Relaxed structures: Fm-3m NaI(100) on P21/c Ag2SiS3(001)

2 cells of NaI(100) on 1 of Ag2SiS3(001), with [010] along [100]; the film is strained by +3.6% and +3.2% in the plane and −1.3% along its normal. The learned potential PET-MAD placed the film on the substrate, for up to three pairs of terminations. DFT then relaxed up to 6 Å on each side of the interface, with the rest of the substrate held and the rest of the film rigid, and the same atoms of each slab alone.

The interface (16 Ag, 12 I, 12 Na, 24 S and 8 Si atoms), relaxed in r2SCAN+rVV10:
72
Lattice="6.5875 0 0 0 6.6115 0 0 0 53.76" pbc="T T F"
Ag 4.303 3.221 7.098
S 2.569 4.848 7.233
S 6.163 1.689 7.259
Ag 0.416 3.919 8.1
S 3.099 1.187 8.89
Si 5.276 1.073 9.056
Si 3.235 5.642 9.052
S 5.388 5.536 9.326
Ag 1.721 2.577 10.474
S 5.896 2.011 10.828
S 2.267 4.996 10.807
Ag 0.806 0.223 11.997
Ag 4.195 3.529 11.966
S 2.739 1.676 13.093
S 5.68 5.317 13.145
Ag 3.27 5.88 13.625
S 6.185 2.176 14.585
Si 1.756 2.28 14.844
Si 6.295 4.332 14.882
S 1.866 4.436 15.141
Ag 4.781 0.731 16.102
S 2.371 1.294 16.582
S 5.312 4.935 16.634
Ag 0.658 6.388 17.73
Ag 3.855 3.083 17.761
S 5.789 1.629 18.857
S 2.142 4.6 18.909
Ag 6.32 4.037 19.389
S 2.647 1.13 20.349
Si 4.806 1.026 20.609
Si 2.757 5.585 20.646
S 4.916 5.482 20.906
Ag 1.243 2.574 21.866
S 5.421 2.011 22.346
S 1.774 4.982 22.398
Ag 0.318 0.223 23.525
Ag 3.708 3.529 23.494
S 2.26 1.678 24.64
S 5.197 5.311 24.652
Ag 2.785 5.877 25.124
S 5.712 2.176 26.108
Si 1.275 2.292 26.391
Si 5.802 4.334 26.4
S 1.377 4.45 26.653
Ag 4.266 0.691 27.531
S 1.937 1.349 28.134
S 4.771 4.9 28.131
Ag 0.17 6.347 28.761
I 5.083 1.485 30.853
Na 1.8 1.771 30.917
Na 4.961 4.677 30.947
I 1.705 4.95 30.919
Na 5.048 1.535 34.031
I 1.751 1.603 34.05
Na 1.705 4.92 34.058
I 5.006 4.851 34.059
Na 1.732 1.574 37.208
I 5.025 1.574 37.208
I 1.732 4.88 37.208
Na 5.025 4.88 37.208
I 1.732 1.574 40.358
Na 5.025 1.574 40.358
Na 1.732 4.88 40.358
I 5.025 4.88 40.358
Na 1.749 1.583 43.537
I 5.028 1.576 43.478
I 1.735 4.881 43.478
Na 5.042 4.889 43.537
Na 5.035 1.578 46.549
Na 1.741 4.884 46.549
I 1.74 1.575 46.703
I 5.034 4.881 46.703

The strained slab of Fm-3m NaI(100) alone (12 I and 12 Na atoms), relaxed in r2SCAN+rVV10:
24
Lattice="6.5875 0 0 0 6.6115 0 0 0 30.24" pbc="T T F"
I 5.033 1.575 7.2
I 1.74 4.881 7.2
Na 1.74 1.575 7.354
Na 5.034 4.881 7.354
I 1.736 1.577 10.425
Na 5.03 1.575 10.368
Na 1.736 4.881 10.368
I 5.029 4.882 10.425
Na 1.732 1.574 13.545
I 5.026 1.574 13.545
I 1.732 4.88 13.545
Na 5.026 4.88 13.545
I 1.732 1.574 16.695
Na 5.026 1.574 16.695
Na 1.732 4.88 16.695
I 5.026 4.88 16.695
I 5.029 1.576 19.816
I 1.735 4.881 19.816
Na 1.749 1.583 19.874
Na 5.043 4.889 19.874
Na 5.035 1.578 22.886
Na 1.742 4.884 22.886
I 1.74 1.575 23.041
I 5.034 4.881 23.041

The interface (16 Ag, 12 I, 12 Na, 24 S and 8 Si atoms), relaxed in r2SCAN+rVV10:
72
Lattice="6.5875 0 0 0 6.6115 0 0 0 53.76" pbc="T T F"
Ag 1.052 6.537 7.101
S 6.018 1.668 7.178
S 2.569 4.672 7.321
Ag 0.326 3.821 8.109
S 3.085 1.165 8.883
Si 5.247 1.034 9.018
Si 3.2 5.605 9.088
S 5.347 5.491 9.331
Ag 1.731 2.574 10.473
S 5.893 2.005 10.768
S 2.252 4.991 10.862
Ag 0.806 0.223 11.991
Ag 4.195 3.529 11.96
S 2.739 1.676 13.088
S 5.68 5.317 13.139
Ag 3.27 5.88 13.619
S 6.185 2.176 14.58
Si 1.756 2.28 14.839
Si 6.295 4.332 14.877
S 1.866 4.436 15.136
Ag 4.781 0.731 16.096
S 2.371 1.294 16.576
S 5.312 4.935 16.628
Ag 0.658 6.388 17.724
Ag 3.855 3.083 17.756
S 5.789 1.629 18.852
S 2.142 4.6 18.904
Ag 6.32 4.037 19.384
S 2.647 1.13 20.344
Si 4.806 1.026 20.603
Si 2.757 5.585 20.641
S 4.916 5.482 20.9
Ag 1.243 2.574 21.861
S 5.421 2.011 22.341
S 1.774 4.982 22.392
Ag 0.318 0.223 23.52
Ag 3.708 3.529 23.489
S 2.25 1.677 24.621
S 5.197 5.32 24.661
Ag 2.786 5.878 25.121
S 5.691 2.195 26.104
Si 1.259 2.284 26.369
Si 5.809 4.348 26.41
S 1.384 4.442 26.647
Ag 4.243 0.716 27.531
S 1.835 1.236 28.088
S 4.884 4.998 28.166
Ag 3.265 3.222 28.755
Na 1.593 1.41 30.922
I 4.994 1.543 30.852
I 1.853 4.76 30.911
Na 5.262 4.866 30.94
I 1.749 1.466 34.049
Na 5.033 1.511 34.03
Na 1.815 4.765 34.052
I 5.1 4.811 34.056
Na 1.775 1.488 37.205
I 5.069 1.488 37.205
I 1.775 4.793 37.205
Na 5.069 4.793 37.205
I 1.775 1.488 40.356
Na 5.069 1.488 40.356
Na 1.775 4.793 40.356
I 5.069 4.793 40.356
Na 1.792 1.497 43.534
I 5.072 1.49 43.476
I 1.778 4.795 43.476
Na 5.086 4.803 43.534
Na 5.079 1.492 46.546
Na 1.785 4.798 46.546
I 1.783 1.489 46.701
I 5.077 4.795 46.701
